Relaxed structures: I41/a CaZnF4(001) on Pnma CaTiO3(010)

1 cell of CaZnF4(001) on 1 of CaTiO3(010), with [010] along [001]; the film is strained by +3.9% and +2.4% in the plane and −2.1% along its normal. The learned potential PET-MAD placed the film on the substrate, for up to three pairs of terminations. DFT then relaxed up to 6 Å on each side of the interface, with the rest of the substrate held and the rest of the film rigid, and the same atoms of each slab alone.

The interface (17 Ca, 28 F, 30 O, 10 Ti and 7 Zn atoms), relaxed in r2SCAN+rVV10:
92
Lattice="5.3625 0 0 0 5.4441 0 0 0 50.4" pbc="T T F"
O 3.849 1.16 6.927
O 4.197 3.883 6.924
Ti 5.262 0.09 7.283
Ti 2.783 2.813 7.283
O 1.206 1.425 7.448
O 1.479 4.148 7.45
Ca 2.592 0.178 8.952
Ca 0.092 2.899 8.952
O 3.115 2.633 9.089
O 4.931 5.353 9.088
O 1.131 1.59 10.664
O 1.552 4.312 10.665
Ti 2.668 2.653 11.004
Ti 0.013 5.375 11.005
O 3.813 1.172 11.307
O 4.233 3.894 11.308
O 0.408 0.099 12.874
Ca 5.319 2.497 12.874
O 2.273 2.821 12.874
Ca 2.725 5.219 12.874
O 3.803 1.143 14.475
O 4.24 3.865 14.475
Ti 0 0 14.779
Ti 2.681 2.722 14.779
O 1.122 1.579 15.083
O 1.559 4.302 15.083
Ca 2.637 0.225 16.684
O 3.089 2.623 16.684
Ca 0.044 2.947 16.684
O 4.954 5.345 16.684
O 1.122 1.579 18.285
O 1.559 4.302 18.285
Ti 0 0 18.589
Ti 2.681 2.722 18.589
O 3.803 1.143 18.893
O 4.24 3.865 18.893
O 0.396 0.095 20.48
Ca 5.331 2.49 20.453
O 2.28 2.821 20.492
Ca 2.705 5.237 20.46
O 3.787 1.121 22.132
O 4.258 3.825 22.069
Ti 5.318 0.036 22.442
Ti 2.675 2.793 22.399
O 1.117 1.58 22.657
O 1.577 4.298 22.68
Ca 2.622 0.322 24.139
Ca 5.33 2.937 24.107
O 3.104 2.65 24.327
O 4.991 5.258 24.283
F 1.101 1.597 25.614
F 2.927 4.901 26.15
Zn 2.494 2.953 26.196
Ca 5.083 0.161 26.653
F 0.847 3.688 27.136
F 3.855 2.05 27.275
F 1.067 1.044 28.307
F 4.013 4.733 28.462
Ca 5.177 2.855 29.14
Zn 2.487 0.156 29.253
F 3.454 1.596 30.115
F 1.566 4.102 30.068
F 0.78 1.522 30.922
F 4.251 4.138 30.922
Zn 5.195 0.111 31.866
Ca 2.515 2.831 31.882
F 3.8 1.061 32.83
F 1.223 4.598 32.833
F 1.223 1.876 33.596
F 3.8 3.783 33.6
Ca 2.513 0.108 34.547
Zn 5.195 2.831 34.561
F 4.254 1.415 35.505
F 0.779 4.242 35.507
F 1.57 1.416 36.267
F 3.461 4.244 36.267
Ca 5.196 0.109 37.227
Zn 2.514 2.833 37.212
F 3.905 1.876 38.178
F 1.119 3.783 38.176
F 1.089 1.058 38.984
F 3.937 4.601 38.982
Zn 2.515 0.111 39.9
Ca 5.194 2.832 39.933
F 3.431 1.564 40.785
F 1.608 4.091 40.78
F 0.802 1.531 41.745
F 4.237 4.132 41.747
Ca 2.514 2.835 42.52
Zn 5.195 0.114 42.718
F 3.875 1.262 43.467
F 1.161 4.418 43.464

The strained slab of I41/a CaZnF4(001) alone (7 Ca, 28 F and 7 Zn atoms), relaxed in r2SCAN+rVV10:
42
Lattice="5.3625 0 0 0 5.4441 0 0 0 32" pbc="T T F"
F 1.387 1.5 7.085
F 3.646 4.178 7.084
Zn 2.516 2.838 7.822
Ca 5.197 0.116 8.038
F 3.92 1.863 8.803
F 1.115 3.815 8.805
F 1.083 1.037 9.772
F 3.952 4.639 9.771
Ca 5.197 2.835 10.604
Zn 2.515 0.112 10.682
F 3.465 1.553 11.572
F 1.576 4.107 11.572
F 0.785 1.52 12.37
F 4.256 4.136 12.371
Zn 5.2 0.108 13.315
Ca 2.519 2.829 13.33
F 3.804 1.059 14.279
F 1.228 4.596 14.281
F 1.227 1.873 15.045
F 3.804 3.781 15.049
Ca 2.517 0.106 15.996
Zn 5.199 2.829 16.01
F 4.258 1.413 16.953
F 0.783 4.239 16.956
F 1.575 1.414 17.716
F 3.466 4.242 17.716
Ca 5.2 0.106 18.676
Zn 2.519 2.83 18.661
F 3.909 1.874 19.627
F 1.123 3.781 19.624
F 1.093 1.056 20.433
F 3.942 4.599 20.431
Zn 2.519 0.109 21.349
Ca 5.199 2.829 21.382
F 3.436 1.561 22.234
F 1.613 4.089 22.229
F 0.806 1.528 23.194
F 4.242 4.13 23.196
Ca 2.519 2.833 23.968
Zn 5.199 0.112 24.167
F 3.88 1.26 24.916
F 1.165 4.416 24.913

The interface (17 Ca, 28 F, 30 O, 10 Ti and 7 Zn atoms), relaxed in r2SCAN+rVV10:
92
Lattice="5.3625 0 0 0 5.4441 0 0 0 50.4" pbc="T T F"
O 3.027 2.587 6.809
O 5.021 5.307 6.809
Ca 2.774 0.259 7.018
Ca 5.277 2.984 7.019
O 1.096 1.595 8.425
O 1.587 4.319 8.425
Ti 0.003 0.055 8.66
Ti 2.682 2.776 8.66
O 3.775 1.091 8.973
O 4.27 3.814 8.972
O 0.396 0.098 10.62
Ca 5.337 2.506 10.645
O 2.286 2.821 10.62
Ca 2.708 5.226 10.646
O 3.803 1.143 12.203
O 4.24 3.865 12.203
Ti 0 0 12.507
Ti 2.681 2.722 12.507
O 1.122 1.579 12.811
O 1.559 4.302 12.811
Ca 2.637 0.225 14.412
O 3.089 2.623 14.412
Ca 0.044 2.947 14.412
O 4.954 5.345 14.412
O 1.122 1.579 16.013
O 1.559 4.302 16.013
Ti 0 0 16.317
Ti 2.681 2.722 16.317
O 3.803 1.143 16.621
O 4.24 3.865 16.621
O 0.408 0.099 18.222
Ca 5.319 2.497 18.222
O 2.273 2.821 18.222
Ca 2.725 5.219 18.222
O 3.811 1.168 19.792
O 4.233 3.889 19.793
Ti 2.673 2.682 20.104
Ti 0.003 5.398 20.108
O 1.13 1.589 20.446
O 1.553 4.312 20.426
O 3.132 2.629 22.017
O 4.912 5.339 22.021
Ca 2.595 0.232 22.092
Ca 0.072 2.937 22.106
O 1.512 4.184 23.522
O 1.181 1.48 23.64
Ti 2.709 2.846 23.832
Ti 5.259 0.125 23.858
O 3.813 1.123 24.186
O 4.224 3.845 24.296
F 0.486 5.324 25.835
F 2.324 2.805 25.885
Zn 1.624 1.189 26.639
Ca 4.284 3.832 26.624
F 3.039 0.179 27.45
F 0.145 2.1 27.533
F 2.982 2.868 28.402
F 0.189 4.78 28.401
Ca 4.272 1.103 29.278
Zn 1.575 3.816 29.334
F 0.635 2.385 30.244
F 2.532 5.26 30.214
F 3.321 2.404 31.019
F 5.213 5.231 31.019
Ca 1.584 1.096 31.979
Zn 4.265 3.82 31.964
F 0.293 2.863 32.93
F 2.87 4.771 32.927
F 0.292 0.141 33.694
F 2.869 2.048 33.697
Ca 1.583 3.817 34.645
Zn 4.264 1.096 34.658
F 5.211 2.506 35.605
F 3.323 5.124 35.602
F 2.531 2.509 36.365
F 0.64 5.126 36.365
Zn 1.584 1.098 37.309
Ca 4.266 3.818 37.325
F 2.974 0.141 38.276
F 0.188 2.048 38.273
F 3.007 2.866 39.079
F 0.158 4.767 39.082
Ca 4.264 1.097 40.031
Zn 1.584 3.82 39.997
F 0.678 2.356 40.877
F 2.501 5.273 40.883
F 3.307 2.397 41.845
F 5.234 5.24 41.843
Ca 1.584 1.1 42.617
Zn 4.264 3.824 42.815
F 0.23 2.683 43.561
F 2.945 4.971 43.564
